Relaxed surfaces of Pd8AuZn2 (C2/m)

Miller indices refer to the conventional cell with roughly a = 14.0 Å, b = 4.0 Å, c = 6.3 Å, beta = 107.8°. A slab's termination, or an adsorbate's site, needn't be the most stable one. Unless it was free, the lattice is the bulk crystal's, which may come from another functional.

A (51-1) slab (4 Au, 32 Pd and 8 Zn atoms), relaxed in r2SCAN:
44
Lattice="7.4295 0 0 0.3282 9.7578 0 0 0 21.1938" pbc="T T F"
Pd 3.529 6.172 7.127
Au 7.715 9.721 7.148
Pd 6.924 2.77 7.196
Pd 4.198 3.557 7.192
Zn 6.193 5.266 7.187
Pd 0.821 6.873 7.248
Pd 4.751 0.844 7.283
Pd 2.108 1.763 7.304
Zn 1.62 4.359 7.306
Pd 2.987 8.82 7.269
Pd 5.656 7.824 7.36
Pd 7.435 4.321 9.387
Pd 4.814 5.269 9.355
Zn 4.062 7.789 9.387
Pd 1.408 8.656 9.438
Pd 0.552 1.556 9.529
Au 5.305 2.474 9.474
Pd 2.655 3.349 9.496
Pd 2.118 6.035 9.457
Zn 6.913 6.906 9.499
Pd 3.21 0.581 9.644
Pd 6.144 9.436 9.561
Pd 5.325 6.855 11.55
Pd 2.719 7.757 11.632
Zn 1.622 0.53 11.694
Pd 6.416 1.401 11.737
Pd 5.88 4.086 11.698
Au 3.23 4.961 11.72
Pd 0.553 5.879 11.665
Pd 3.721 2.166 11.839
Pd 1.099 3.114 11.806
Pd 7.455 8.537 11.756
Zn 4.801 9.404 11.806
Pd 3.207 9.369 13.834
Pd 0.284 0.562 13.946
Zn 6.915 3.077 13.888
Pd 6.427 5.672 13.89
Pd 3.784 6.591 13.911
Pd 5.876 8.373 13.925
Zn 2.342 2.169 14.007
Pd 4.337 3.878 14.002
Pd 1.611 4.665 13.998
Au 1.148 7.472 14.046
Pd 5.005 1.264 14.067

A (51-1) slab with H added as an adsorbate (4 Au, 1 H, 32 Pd and 8 Zn atoms), relaxed in r2SCAN with the first 22 atoms held:
45
Lattice="7.4295 0 0 0.3282 9.7578 0 0 0 21.1938" pbc="T T F"
Pd 6.924 2.77 5.946
Pd 4.198 3.557 5.942
Zn 6.193 5.266 5.937
Pd 3.529 6.172 5.877
Au 7.715 9.721 5.898
Pd 4.751 0.844 6.033
Pd 0.821 6.873 5.998
Pd 2.987 8.82 6.019
Pd 2.108 1.763 6.054
Zn 1.62 4.359 6.056
Pd 5.656 7.824 6.11
Pd 7.435 4.321 8.137
Pd 4.814 5.269 8.105
Zn 4.062 7.789 8.137
Au 5.305 2.474 8.224
Pd 2.655 3.349 8.246
Pd 2.118 6.035 8.207
Zn 6.913 6.906 8.249
Pd 1.408 8.656 8.188
Pd 0.552 1.556 8.279
Pd 6.144 9.436 8.311
Pd 3.21 0.581 8.394
Pd 5.323 6.839 10.316
Zn 1.62 0.517 10.442
Pd 0.552 5.865 10.424
Pd 2.713 7.752 10.389
Pd 6.417 1.39 10.486
Pd 5.88 4.077 10.459
Au 3.228 4.956 10.481
Pd 7.45 8.523 10.505
Pd 3.722 2.158 10.597
Pd 1.103 3.101 10.555
Zn 4.801 9.394 10.555
Zn 6.927 3.049 12.635
Pd 3.206 9.36 12.589
Pd 0.278 0.536 12.695
Pd 6.444 5.657 12.674
Pd 3.755 6.598 12.703
Pd 5.868 8.365 12.683
Pd 5.009 1.238 12.814
Zn 2.324 2.149 12.756
Pd 4.333 3.834 12.776
Pd 1.607 4.65 12.756
Au 1.142 7.465 12.794
H 4.85 5.437 13.464

A (51-1) slab with H added as an adsorbate (4 Au, 1 H, 32 Pd and 8 Zn atoms), relaxed in r2SCAN with the first 22 atoms held:
45
Lattice="7.4295 0 0 0.3282 9.7578 0 0 0 21.1938" pbc="T T F"
Pd 6.924 2.77 5.946
Pd 4.198 3.557 5.942
Zn 6.193 5.266 5.937
Pd 3.529 6.172 5.877
Au 7.715 9.721 5.898
Pd 4.751 0.844 6.033
Pd 0.821 6.873 5.998
Pd 2.987 8.82 6.019
Pd 2.108 1.763 6.054
Zn 1.62 4.359 6.056
Pd 5.656 7.824 6.11
Pd 7.435 4.321 8.137
Pd 4.814 5.269 8.105
Zn 4.062 7.789 8.137
Au 5.305 2.474 8.224
Pd 2.655 3.349 8.246
Pd 2.118 6.035 8.207
Zn 6.913 6.906 8.249
Pd 1.408 8.656 8.188
Pd 0.552 1.556 8.279
Pd 6.144 9.436 8.311
Pd 3.21 0.581 8.394
Pd 5.319 6.849 10.309
Zn 1.621 0.522 10.439
Pd 0.55 5.87 10.416
Pd 2.71 7.75 10.393
Pd 6.415 1.392 10.482
Pd 5.878 4.075 10.46
Au 3.227 4.958 10.478
Pd 7.452 8.53 10.505
Pd 3.724 2.156 10.593
Pd 1.098 3.106 10.568
Zn 4.799 9.395 10.553
Zn 6.917 3.066 12.638
Pd 6.421 5.661 12.633
Pd 3.21 9.369 12.582
Pd 0.289 0.567 12.692
Pd 3.782 6.608 12.725
Pd 5.87 8.364 12.677
Pd 5.013 1.256 12.816
Zn 2.335 2.174 12.754
Pd 4.332 3.862 12.791
Pd 1.599 4.688 12.794
Au 1.131 7.49 12.801
H 3.245 5.107 13.498

A (51-1) slab with S added as an adsorbate (4 Au, 32 Pd, 1 S and 8 Zn atoms), relaxed in r2SCAN with the first 22 atoms held:
45
Lattice="7.4295 0 0 0.3282 9.7578 0 0 0 21.1938" pbc="T T F"
Pd 6.924 2.77 5.946
Pd 4.198 3.557 5.942
Zn 6.193 5.266 5.937
Pd 3.529 6.172 5.877
Au 7.715 9.721 5.898
Pd 4.751 0.844 6.033
Pd 0.821 6.873 5.998
Pd 2.987 8.82 6.019
Pd 2.108 1.763 6.054
Zn 1.62 4.359 6.056
Pd 5.656 7.824 6.11
Pd 7.435 4.321 8.137
Pd 4.814 5.269 8.105
Zn 4.062 7.789 8.137
Au 5.305 2.474 8.224
Pd 2.655 3.349 8.246
Pd 2.118 6.035 8.207
Zn 6.913 6.906 8.249
Pd 1.408 8.656 8.188
Pd 0.552 1.556 8.279
Pd 6.144 9.436 8.311
Pd 3.21 0.581 8.394
Pd 5.314 6.83 10.322
Zn 1.61 0.509 10.434
Pd 0.542 5.85 10.447
Pd 2.703 7.737 10.398
Pd 6.407 1.375 10.482
Pd 1.098 3.092 10.54
Pd 5.876 4.076 10.457
Au 3.223 4.952 10.478
Pd 7.439 8.509 10.501
Pd 3.718 2.165 10.612
Zn 4.791 9.388 10.551
Zn 6.943 3.001 12.608
Pd 3.185 9.367 12.578
Pd 0.262 0.515 12.692
Pd 6.48 5.629 12.708
Pd 3.716 6.632 12.719
Pd 5.858 8.358 12.686
Pd 5.01 1.213 12.818
Zn 2.295 2.126 12.757
Pd 4.308 3.782 12.799
Pd 1.606 4.626 12.753
Au 1.123 7.478 12.792
S 4.836 5.438 14.234

A (51-1) slab with S added as an adsorbate (4 Au, 32 Pd, 1 S and 8 Zn atoms), relaxed in r2SCAN with the first 22 atoms held:
45
Lattice="7.4295 0 0 0.3282 9.7578 0 0 0 21.1938" pbc="T T F"
Pd 6.924 2.77 5.946
Pd 4.198 3.557 5.942
Zn 6.193 5.266 5.937
Pd 3.529 6.172 5.877
Au 7.715 9.721 5.898
Pd 4.751 0.844 6.033
Pd 0.821 6.873 5.998
Pd 2.987 8.82 6.019
Pd 2.108 1.763 6.054
Zn 1.62 4.359 6.056
Pd 5.656 7.824 6.11
Pd 7.435 4.321 8.137
Pd 4.814 5.269 8.105
Zn 4.062 7.789 8.137
Au 5.305 2.474 8.224
Pd 2.655 3.349 8.246
Pd 2.118 6.035 8.207
Zn 6.913 6.906 8.249
Pd 1.408 8.656 8.188
Pd 0.552 1.556 8.279
Pd 6.144 9.436 8.311
Pd 3.21 0.581 8.394
Pd 5.314 6.85 10.312
Zn 1.618 0.518 10.438
Pd 0.543 5.868 10.433
Pd 2.699 7.742 10.395
Pd 6.408 1.392 10.487
Pd 1.095 3.1 10.541
Pd 5.881 4.089 10.461
Au 3.223 4.958 10.471
Pd 7.432 8.535 10.524
Pd 3.718 2.16 10.59
Zn 4.799 9.401 10.556
Zn 6.926 3.017 12.627
Pd 3.202 9.358 12.583
Pd 0.294 0.555 12.692
Pd 1.609 4.617 12.744
Pd 6.454 5.597 12.711
Pd 3.693 6.543 12.722
Pd 5.005 1.244 12.821
Zn 2.344 2.145 12.755
Pd 4.331 3.837 12.752
Au 1.148 7.471 12.793
Pd 5.939 8.404 12.792
S 5.307 6.794 14.228

A (51-1) slab (4 Au, 32 Pd and 8 Zn atoms), relaxed in HSE06+D4 with the first 22 atoms held:
44
Lattice="7.4295 0 0 0.3282 9.7578 0 0 0 21.1938" pbc="T T F"
Pd 6.924 2.77 5.946
Pd 4.198 3.557 5.942
Zn 6.193 5.266 5.937
Pd 3.529 6.172 5.877
Au 7.715 9.721 5.898
Pd 4.751 0.844 6.033
Pd 0.821 6.873 5.998
Pd 2.987 8.82 6.019
Pd 2.108 1.763 6.054
Zn 1.62 4.359 6.056
Pd 5.656 7.824 6.11
Pd 7.435 4.321 8.137
Pd 4.814 5.269 8.105
Zn 4.062 7.789 8.137
Au 5.305 2.474 8.224
Pd 2.655 3.349 8.246
Pd 2.118 6.035 8.207
Zn 6.913 6.906 8.249
Pd 1.408 8.656 8.188
Pd 0.552 1.556 8.279
Pd 6.144 9.436 8.311
Pd 3.21 0.581 8.394
Pd 5.361 6.912 10.273
Zn 1.663 0.594 10.427
Pd 5.911 4.133 10.414
Pd 0.594 5.955 10.39
Pd 2.757 7.815 10.356
Pd 6.47 1.447 10.463
Pd 1.132 3.193 10.53
Au 3.269 5.019 10.453
Pd 7.495 8.598 10.476
Zn 4.84 9.465 10.529
Pd 3.77 2.228 10.56
Pd 3.279 9.455 12.546
Zn 6.959 3.176 12.577
Pd 6.478 5.778 12.588
Pd 3.845 6.682 12.622
Pd 5.963 8.469 12.635
Pd 0.361 0.653 12.673
Zn 2.411 2.276 12.689
Pd 4.401 3.971 12.727
Pd 1.657 4.757 12.724
Au 1.223 7.558 12.736
Pd 5.078 1.351 12.782

A (51-1) slab with S added as an adsorbate (4 Au, 32 Pd, 1 S and 8 Zn atoms), relaxed in HSE06+D4 with the first 22 atoms held:
45
Lattice="7.4295 0 0 0.3282 9.7578 0 0 0 21.1938" pbc="T T F"
Pd 6.924 2.77 5.946
Pd 4.198 3.557 5.942
Zn 6.193 5.266 5.937
Pd 3.529 6.172 5.877
Au 7.715 9.721 5.898
Pd 4.751 0.844 6.033
Pd 0.821 6.873 5.998
Pd 2.987 8.82 6.019
Pd 2.108 1.763 6.054
Zn 1.62 4.359 6.056
Pd 5.656 7.824 6.11
Pd 7.435 4.321 8.137
Pd 4.814 5.269 8.105
Zn 4.062 7.789 8.137
Au 5.305 2.474 8.224
Pd 2.655 3.349 8.246
Pd 2.118 6.035 8.207
Zn 6.913 6.906 8.249
Pd 1.408 8.656 8.188
Pd 0.552 1.556 8.279
Pd 6.144 9.436 8.311
Pd 3.21 0.581 8.394
Pd 5.334 6.887 10.289
Zn 1.627 0.559 10.415
Pd 5.898 4.126 10.425
Au 3.239 4.993 10.445
Pd 0.564 5.904 10.422
Pd 2.714 7.78 10.379
Pd 6.426 1.421 10.471
Pd 1.114 3.141 10.532
Pd 7.458 8.559 10.494
Zn 4.82 9.436 10.537
Pd 3.753 2.215 10.6
Pd 3.225 9.446 12.548
Zn 6.96 3.093 12.567
Pd 6.509 5.737 12.63
Pd 0.302 0.602 12.678
Zn 2.338 2.215 12.716
Pd 1.642 4.712 12.738
Pd 3.745 6.707 12.661
Pd 5.886 8.437 12.687
Pd 5.048 1.304 12.832
Pd 4.353 3.883 12.756
Au 1.161 7.56 12.758
S 4.894 5.552 14.125

A (51-1) slab with S added as an adsorbate (4 Au, 32 Pd, 1 S and 8 Zn atoms), relaxed in HSE06+D4 with the first 22 atoms held:
45
Lattice="7.4295 0 0 0.3282 9.7578 0 0 0 21.1938" pbc="T T F"
Pd 6.924 2.77 5.946
Pd 4.198 3.557 5.942
Zn 6.193 5.266 5.937
Pd 3.529 6.172 5.877
Au 7.715 9.721 5.898
Pd 4.751 0.844 6.033
Pd 0.821 6.873 5.998
Pd 2.987 8.82 6.019
Pd 2.108 1.763 6.054
Zn 1.62 4.359 6.056
Pd 5.656 7.824 6.11
Pd 7.435 4.321 8.137
Pd 4.814 5.269 8.105
Zn 4.062 7.789 8.137
Au 5.305 2.474 8.224
Pd 2.655 3.349 8.246
Pd 2.118 6.035 8.207
Zn 6.913 6.906 8.249
Pd 1.408 8.656 8.188
Pd 0.552 1.556 8.279
Pd 6.144 9.436 8.311
Pd 3.21 0.581 8.394
Pd 5.333 6.905 10.282
Zn 1.636 0.581 10.421
Pd 5.898 4.139 10.431
Pd 0.572 5.924 10.416
Pd 2.717 7.803 10.373
Pd 6.43 1.44 10.481
Pd 1.111 3.157 10.533
Au 3.245 5.002 10.453
Pd 7.454 8.592 10.509
Zn 4.823 9.458 10.531
Pd 3.754 2.22 10.579
Zn 6.942 3.122 12.577
Pd 6.483 5.73 12.636
Pd 3.249 9.446 12.557
Pd 0.344 0.656 12.683
Zn 2.396 2.254 12.714
Pd 1.635 4.711 12.735
Pd 3.719 6.645 12.662
Pd 5.034 1.35 12.834
Pd 4.381 3.964 12.757
Au 1.179 7.566 12.756
Pd 5.978 8.507 12.768
S 5.319 6.872 14.121

A (51-1) slab (5 Au, 40 Pd and 10 Zn atoms), relaxed in r2SCAN:
55
Lattice="7.4295 0 0 0.3282 9.7578 0 0 0 23.4465" pbc="T T F"
Pd 3.54 6.189 7.143
Au 7.725 9.741 7.133
Pd 6.932 2.789 7.203
Pd 4.207 3.581 7.195
Zn 6.201 5.281 7.21
Pd 4.761 0.867 7.263
Pd 2.118 1.783 7.295
Zn 1.622 4.376 7.317
Pd 0.828 6.888 7.25
Pd 5.668 7.838 7.35
Pd 3.006 8.838 7.252
Pd 7.436 4.324 9.417
Pd 4.815 5.27 9.386
Zn 4.076 7.784 9.382
Pd 1.413 8.662 9.413
Pd 0.556 1.563 9.522
Au 5.302 2.483 9.477
Pd 2.65 3.351 9.501
Pd 2.112 6.04 9.465
Zn 6.911 6.909 9.516
Pd 6.148 9.451 9.534
Pd 3.214 0.578 9.622
Pd 5.328 6.818 11.613
Pd 2.721 7.758 11.617
Zn 1.624 0.521 11.672
Pd 6.419 1.389 11.726
Pd 5.883 4.067 11.741
Au 3.213 4.957 11.723
Pd 0.543 5.847 11.705
Pd 7.437 8.525 11.72
Pd 3.706 2.156 11.829
Pd 1.099 3.096 11.833
Zn 4.802 9.393 11.774
Pd 3.213 9.336 13.825
Pd 0.278 0.463 13.913
Zn 6.945 3.005 13.93
Pd 3.777 6.563 13.945
Pd 5.871 8.351 13.925
Pd 5.013 1.252 14.033
Pd 4.315 3.874 13.981
Pd 6.42 5.59 14.03
Au 1.124 7.431 13.97
Zn 2.35 2.13 14.064
Pd 1.611 4.644 14.06
Pd 0.758 2.076 16.097
Zn 4.805 5.538 16.129
Pd 3.421 1.076 16.195
Pd 5.598 3.026 16.196
Zn 0.226 4.633 16.236
Pd 6.924 7.125 16.243
Pd 4.309 8.131 16.151
Pd 1.666 9.047 16.184
Au 6.132 0.173 16.313
Pd 2.887 3.726 16.303
Pd 2.22 6.333 16.251

A (112) slab (5 Au, 40 Pd and 10 Zn atoms), relaxed in r2SCAN:
55
Lattice="7.1882 0 0 -0.2864 10.1045 0 0 0 23.5374" pbc="T T F"
Pd 3.761 0.665 7.247
Pd 2.422 5.228 7.225
Au 5.018 6.131 7.243
Pd 2.966 8.009 7.237
Pd 6.661 1.539 7.347
Zn 1.929 2.57 7.255
Pd 4.452 3.361 7.285
Pd 0.404 7.057 7.283
Pd 5.608 8.926 7.309
Zn 0.956 9.723 7.335
Pd -0.085 4.257 7.394
Pd 2.107 1.025 9.382
Zn 0.84 5.607 9.424
Pd 4.819 1.857 9.528
Zn 0.127 2.738 9.542
Pd 2.707 3.729 9.463
Pd 3.348 6.445 9.532
Pd 1.346 8.323 9.493
Pd 5.479 4.601 9.598
Au 3.925 9.22 9.557
Pd 6.502 10.095 9.578
Pd 6.025 7.307 9.66
Pd 1.012 4.081 11.603
Pd 0.543 1.294 11.724
Pd 1.581 6.774 11.688
Zn 6.91 8.645 11.732
Au 3.117 2.172 11.769
Pd 5.691 3.05 11.814
Pd 3.727 4.936 11.771
Zn 6.225 5.803 11.805
Pd 4.366 7.674 11.85
Pd 2.221 9.512 11.767
Pd 5.222 0.263 11.935
Pd -0.078 7.142 13.877
Pd 0.468 9.847 13.94
Zn 6.107 1.606 13.995
Pd 1.415 2.487 14.009
Pd 6.634 4.353 13.96
Au 2.023 5.228 13.98
Pd 4.601 6.126 14.044
Pd 2.599 8.003 14.005
Pd 3.526 0.615 14.074
Zn 5.107 8.842 14.113
Pd 4.127 3.319 14.155
Pd 6.318 0.087 16.143
Pd 6.761 2.805 16.19
Zn 4.992 4.725 16.203
Pd 0.339 5.522 16.228
Pd 1.782 0.982 16.253
Zn 4.305 1.774 16.282
Pd 2.472 3.679 16.291
Pd 2.981 6.44 16.3
Pd 5.544 7.391 16.254
Au 0.929 8.317 16.294
Pd 3.525 9.221 16.312

A (40-3) slab (6 Au, 48 Pd and 12 Zn atoms), relaxed in r2SCAN:
66
Lattice="3.9575 0 0 1.9788 20.608 0 0 0 24.4696" pbc="T T F"
Pd 1.979 9.39 7.137
Pd 1.979 1.949 7.207
Pd 3.958 11.234 7.235
Zn 1.979 16.889 7.249
Au 1.979 20.484 7.183
Pd 1.979 5.578 7.309
Pd 3.958 7.55 7.275
Pd 1.979 13.194 7.252
Pd 3.958 15.298 7.339
Zn 3.958 3.756 7.401
Pd 3.958 18.46 7.352
Zn 3.958 9.413 9.079
Pd 3.958 1.824 9.156
Pd 3.958 5.632 9.219
Pd 1.979 7.678 9.236
Pd 1.979 11.128 9.236
Au 3.958 13.145 9.197
Pd 1.979 15.146 9.229
Pd 3.958 20.575 9.235
Pd 1.979 3.704 9.257
Pd 1.979 18.624 9.289
Zn 3.958 16.89 9.433
Zn 1.979 1.849 11.115
Pd 3.958 7.689 11.134
Au 1.979 5.624 11.19
Pd 3.958 11.157 11.189
Pd 3.958 14.989 11.234
Pd 3.958 0.139 11.272
Pd 3.958 3.56 11.266
Zn 1.979 9.435 11.287
Pd 1.979 13.126 11.251
Pd 1.979 16.844 11.345
Pd 3.958 18.746 11.294
Pd 1.979 7.539 13.125
Pd 1.979 0.215 13.203
Pd 1.979 3.637 13.198
Pd 3.958 5.637 13.175
Pd 3.958 9.394 13.236
Pd 1.979 11.258 13.219
Zn 1.979 14.948 13.183
Pd 3.958 13.226 13.281
Pd 3.958 16.694 13.336
Au 1.979 18.759 13.28
Zn 3.958 1.926 13.355
Zn 3.958 7.493 15.036
Pd 3.958 0.071 15.213
Pd 3.958 3.808 15.234
Pd 1.979 5.759 15.18
Pd 1.979 9.237 15.241
Pd 1.979 13.255 15.234
Pd 1.979 16.705 15.234
Pd 1.979 1.951 15.314
Au 3.958 11.238 15.273
Pd 3.958 18.751 15.25
Zn 3.958 14.971 15.391
Zn 1.979 0.019 17.069
Pd 3.958 5.923 17.118
Pd 3.958 9.085 17.131
Zn 1.979 7.495 17.221
Pd 1.979 11.19 17.218
Pd 3.958 13.149 17.234
Pd 3.958 16.833 17.195
Pd 1.979 18.805 17.161
Pd 3.958 1.826 17.262
Au 1.979 3.899 17.287
Pd 1.979 14.993 17.332

A (010) slab (6 Au, 48 Pd and 12 Zn atoms), relaxed in r2SCAN:
66
Lattice="6.2877 0 0 1.9607 13.1261 0 0 0 24.1738" pbc="T T F"
Au 0 0 7.117
Pd 5.037 2.428 7.147
Pd 3.211 10.698 7.147
Pd 2.452 1.428 7.183
Zn 1.021 3.64 7.192
Pd 3.402 4.606 7.194
Pd 6.05 5.906 7.168
Pd 2.199 7.22 7.168
Pd 4.846 8.52 7.194
Zn 7.227 9.486 7.192
Pd 5.797 11.698 7.183
Pd 4.365 0.603 9.078
Pd 0.636 1.91 9.133
Zn 3.12 2.942 9.131
Pd 5.438 4.18 9.143
Pd 1.631 5.276 9.143
Au 4.124 6.563 9.086
Pd 6.617 7.85 9.143
Pd 2.811 8.946 9.143
Zn 5.128 10.184 9.131
Pd 7.612 11.216 9.133
Pd 3.883 12.523 9.078
Au 0 0 11.094
Pd 2.495 1.306 11.086
Pd 4.977 2.388 11.1
Zn 1.026 3.618 11.093
Pd 3.457 4.642 11.11
Pd 6.044 5.95 11.113
Pd 2.205 7.176 11.113
Pd 4.791 8.484 11.11
Zn 7.222 9.508 11.093
Pd 3.271 10.738 11.1
Pd 5.754 11.82 11.086
Pd 4.368 0.613 13.061
Pd 0.667 1.921 13.064
Zn 3.098 2.945 13.081
Pd 5.434 4.175 13.074
Pd 1.629 5.257 13.088
Au 4.124 6.563 13.08
Pd 6.619 7.869 13.088
Pd 2.814 8.951 13.074
Zn 5.15 10.181 13.081
Pd 7.581 11.205 13.064
Pd 3.88 12.513 13.061
Pd 2.493 1.287 15.031
Pd 4.974 2.383 15.031
Zn 1.004 3.621 15.043
Pd 3.488 4.653 15.04
Pd 4.76 8.473 15.04
Zn 7.244 9.505 15.043
Pd 3.274 10.743 15.031
Pd 5.756 11.839 15.031
Au 0 0 15.087
Pd 6.047 5.96 15.096
Pd 2.201 7.166 15.096
Pd 4.362 0.657 17.006
Pd 0.722 1.957 16.98
Zn 3.103 2.923 16.981
Pd 5.374 4.135 17.026
Pd 1.673 5.135 16.991
Pd 6.576 7.991 16.991
Pd 2.874 8.991 17.026
Zn 5.145 10.203 16.981
Pd 7.527 11.169 16.98
Pd 3.886 12.469 17.006
Au 4.124 6.563 17.057
